Relaxed surfaces of Ba2HoTaO6 (I4/m)

Miller indices refer to the conventional cell with roughly a = 5.9 Å, c = 8.4 Å. A slab's termination, or an adsorbate's site, needn't be the most stable one. Unless it was free, the lattice is the bulk crystal's, which may come from another functional.

A (001) slab (6 Ba, 3 Ho, 18 O and 3 Ta atoms), relaxed in r2SCAN with the first 10 atoms held:
30
Lattice="5.9536 0 0 0 5.9536 0 0 0 26.4834" pbc="T T F"
O 2.977 2.977 12.127
Ba 2.977 0 12.243
Ba 0 2.977 12.243
O 0 0 12.36
Ta 0 0 14.357
O 1.535 1.276 14.357
O 4.678 1.535 14.357
Ho 2.977 2.977 14.357
O 1.276 4.418 14.357
O 4.418 4.678 14.357
O 0 0 7.912
Ba 2.977 0 8.137
Ba 0 2.977 8.137
O 2.977 2.977 8.128
Ho 0 0 10.072
O 4.203 1.396 10.107
O 1.396 1.751 10.107
Ta 2.977 2.977 10.092
O 4.557 4.203 10.107
O 1.751 4.557 10.107
O 0 0 16.413
O 2.977 2.977 16.536
Ba 2.977 0 16.57
Ba 0 2.977 16.57
Ta 2.977 2.977 18.396
O 1.577 1.6 18.519
O 4.354 1.577 18.519
O 1.6 4.377 18.519
O 4.377 4.354 18.519
Ho 0 0 18.575

A (110) slab (6 Ba, 3 Ho, 18 O and 3 Ta atoms), relaxed in r2SCAN with the first 10 atoms held:
30
Lattice="5.9656 0 0 -0.024 5.9656 0 0 0 26.6249" pbc="T T F"
O 3.1 3.113 12.11
Ba 2.983 0 12.227
Ba -0.012 2.983 12.227
O 5.812 5.836 12.344
O 1.403 1.408 14.149
Ta 0 0 14.332
O 4.551 1.409 14.332
Ho 2.971 2.983 14.332
O 1.391 4.556 14.332
O 4.539 4.557 14.515
O 0.271 0.272 7.933
O 2.804 2.816 8.138
Ba 2.865 0.06 8.158
Ba 0.049 2.865 8.158
O 4.369 4.386 9.899
O 4.384 1.569 10.103
Ta 2.971 2.983 10.088
O 1.551 4.39 10.103
Ho 5.926 5.95 10.075
O 1.565 1.571 10.31
O 0.106 0.106 16.381
O 2.868 2.879 16.507
Ba 5.941 2.998 16.538
Ba 2.974 5.953 16.538
Ta 2.957 2.969 18.362
O 4.363 4.381 18.396
Ho 0.018 0.018 18.538
O 4.382 1.605 18.454
O 1.588 4.388 18.454
O 1.599 1.605 18.632
